Relaxed structures from a DFT study of HfF4 adsorbed on bare Cu(111)

They can include metastable forms and reference structures, such as a clean host or a free molecule. Learned potentials proposed many of the starting structures, and made any amorphous part.

A slab (Cu64F4Hf), relaxed in r2SCAN+rVV10 with the first 32 atoms held:
69
Lattice="10.07 0 0 -5.035 8.7209 0 0 0 27" pbc="T T F"
Cu 0 1.454 5
Cu 2.518 1.454 5
Cu 5.035 1.454 5
Cu 7.553 1.454 5
Cu -1.259 3.634 5
Cu 1.259 3.634 5
Cu 3.776 3.634 5
Cu 6.294 3.634 5
Cu -2.518 5.814 5
Cu 0 5.814 5
Cu 2.518 5.814 5
Cu 5.035 5.814 5
Cu -3.776 7.994 5
Cu -1.259 7.994 5
Cu 1.259 7.994 5
Cu 3.776 7.994 5
Cu 1.259 0.727 7.056
Cu 3.776 0.727 7.056
Cu 6.294 0.727 7.056
Cu 8.811 0.727 7.056
Cu 0 2.907 7.056
Cu 2.518 2.907 7.056
Cu 5.035 2.907 7.056
Cu 7.553 2.907 7.056
Cu -1.259 5.087 7.056
Cu 1.259 5.087 7.056
Cu 3.776 5.087 7.056
Cu 6.294 5.087 7.056
Cu -2.518 7.267 7.056
Cu 0 7.267 7.056
Cu 2.518 7.267 7.056
Cu 5.035 7.267 7.056
Cu 2.48 0.022 9.101
Cu 4.998 0.022 9.095
Cu 7.515 0.022 9.095
Cu 10.033 0.022 9.101
Cu 1.222 2.201 9.102
Cu 3.735 2.2 9.104
Cu 6.256 2.202 9.093
Cu 8.779 2.199 9.102
Cu -0.038 4.382 9.095
Cu 2.481 4.381 9.095
Cu 4.999 4.381 9.092
Cu 7.515 4.382 9.093
Cu -1.296 6.561 9.095
Cu 1.222 6.561 9.096
Cu 3.74 6.561 9.095
Cu 6.256 6.566 9.104
Cu 4.995 1.479 11.119
Cu 7.499 1.478 11.119
Cu -1.307 3.667 11.119
Cu 1.211 3.669 11.115
Cu 3.73 3.669 11.119
Cu 6.246 3.661 11.121
Cu -2.56 5.836 11.12
Cu -0.045 5.842 11.127
Cu 2.469 5.842 11.13
Cu 4.982 5.836 11.12
Cu -3.824 8.027 11.148
Cu -1.301 8.018 11.115
Cu 1.212 8.019 11.127
Cu 3.722 8.018 11.115
Cu -0.045 1.479 11.153
Cu 2.466 1.478 11.151
F -0.424 1.68 13.71
F 2.854 1.692 13.67
F -3.828 7.564 13.697
Hf 1.22 0.737 13.985
F 1.252 0.742 15.867

A slab (Cu64F4Hf), relaxed in rev-vdW-DF2 with the first 32 atoms held:
69
Lattice="10.204 0 0 -5.102 8.8369 0 0 0 27.3591" pbc="T T F"
Cu 0 1.473 5.066
Cu 2.551 1.473 5.066
Cu 5.102 1.473 5.066
Cu 7.653 1.473 5.066
Cu -1.276 3.682 5.066
Cu 1.276 3.682 5.066
Cu 3.826 3.682 5.066
Cu 6.378 3.682 5.066
Cu -2.551 5.891 5.066
Cu 0 5.891 5.066
Cu 2.551 5.891 5.066
Cu 5.102 5.891 5.066
Cu -3.826 8.1 5.066
Cu -1.276 8.1 5.066
Cu 1.276 8.1 5.066
Cu 3.826 8.1 5.066
Cu 1.276 0.737 7.15
Cu 3.826 0.737 7.15
Cu 6.378 0.737 7.15
Cu 8.928 0.737 7.15
Cu 0 2.946 7.15
Cu 2.551 2.946 7.15
Cu 5.102 2.946 7.15
Cu 7.653 2.946 7.15
Cu -1.276 5.155 7.15
Cu 1.276 5.155 7.15
Cu 3.826 5.155 7.15
Cu 6.378 5.155 7.15
Cu -2.551 7.364 7.15
Cu 0 7.364 7.15
Cu 2.552 7.364 7.15
Cu 5.102 7.364 7.15
Cu 2.514 0.019 9.202
Cu 5.069 0.033 9.202
Cu 7.625 0.021 9.204
Cu 10.17 0.02 9.22
Cu 1.241 2.229 9.211
Cu 3.802 2.221 9.237
Cu 6.335 2.223 9.237
Cu 8.896 2.228 9.21
Cu 2.517 4.436 9.212
Cu 5.069 4.438 9.214
Cu 7.62 4.437 9.212
Cu -0.035 4.452 9.238
Cu -1.303 6.635 9.216
Cu 1.233 6.636 9.215
Cu 3.793 6.649 9.214
Cu 6.344 6.649 9.214
Cu -1.319 8.127 11.231
Cu 1.238 8.125 11.229
Cu -0.041 1.495 11.278
Cu 2.493 1.49 11.269
Cu 5.061 1.488 11.345
Cu 7.629 1.491 11.271
Cu -1.324 3.697 11.265
Cu 1.24 3.697 11.264
Cu 3.785 3.714 11.265
Cu 6.339 3.713 11.267
Cu -2.606 5.914 11.268
Cu -0.041 5.917 11.344
Cu 2.523 5.916 11.265
Cu 5.061 5.918 11.278
Cu -3.863 8.123 11.277
Cu 3.782 8.123 11.279
F -0.051 6.199 13.546
F 5.071 1.256 13.554
Hf -0.033 8.146 13.968
F 1.529 8.135 15.036
F -1.58 8.15 15.059

A slab (Cu64F4Hf), relaxed in vdW-DF2 with the first 32 atoms held:
69
Lattice="10.6168 0 0 -5.3084 9.1944 0 0 0 28.4661" pbc="T T F"
Cu 0 1.533 5.271
Cu 2.655 1.533 5.271
Cu 5.308 1.533 5.271
Cu 7.963 1.533 5.271
Cu -1.327 3.831 5.271
Cu 1.327 3.831 5.271
Cu 3.981 3.831 5.271
Cu 6.636 3.831 5.271
Cu -2.655 6.13 5.271
Cu 0 6.13 5.271
Cu 2.655 6.13 5.271
Cu 5.308 6.13 5.271
Cu -3.981 8.428 5.271
Cu -1.327 8.428 5.271
Cu 1.327 8.428 5.271
Cu 3.981 8.428 5.271
Cu 1.327 0.766 7.439
Cu 3.981 0.766 7.439
Cu 6.636 0.766 7.439
Cu 9.289 0.766 7.439
Cu 0 3.065 7.439
Cu 2.655 3.065 7.439
Cu 5.308 3.065 7.439
Cu 7.963 3.065 7.439
Cu -1.327 5.363 7.439
Cu 1.327 5.363 7.439
Cu 3.981 5.363 7.439
Cu 6.636 5.363 7.439
Cu -2.655 7.662 7.439
Cu 0 7.662 7.439
Cu 2.655 7.662 7.439
Cu 5.308 7.662 7.439
Cu 2.628 0.013 9.581
Cu 5.289 0.016 9.58
Cu 7.942 0.014 9.587
Cu 10.595 0.013 9.593
Cu 1.304 2.313 9.588
Cu 3.961 2.312 9.59
Cu 6.612 2.311 9.593
Cu 9.267 2.312 9.588
Cu -0.023 4.611 9.593
Cu 2.632 4.61 9.589
Cu 5.286 4.61 9.588
Cu 7.94 4.609 9.587
Cu -1.349 6.905 9.58
Cu 1.304 6.907 9.589
Cu 3.959 6.909 9.589
Cu 6.612 6.91 9.589
Cu -0.022 1.546 11.743
Cu 2.631 1.545 11.734
Cu 5.285 1.542 11.749
Cu 7.942 1.545 11.742
Cu -1.351 3.843 11.743
Cu 1.305 3.844 11.742
Cu 3.959 3.844 11.742
Cu 6.613 3.844 11.743
Cu -2.677 6.141 11.734
Cu -0.025 6.145 11.749
Cu 2.633 6.142 11.742
Cu 5.286 6.142 11.742
Cu -4 8.441 11.748
Cu -1.348 8.441 11.717
Cu 1.306 8.442 11.732
Cu 3.959 8.441 11.743
F 4.972 0.827 14.844
F -0.316 6.788 14.834
F -3.123 8.386 14.868
Hf -1.252 8.397 15.368
F -1.232 8.391 17.291
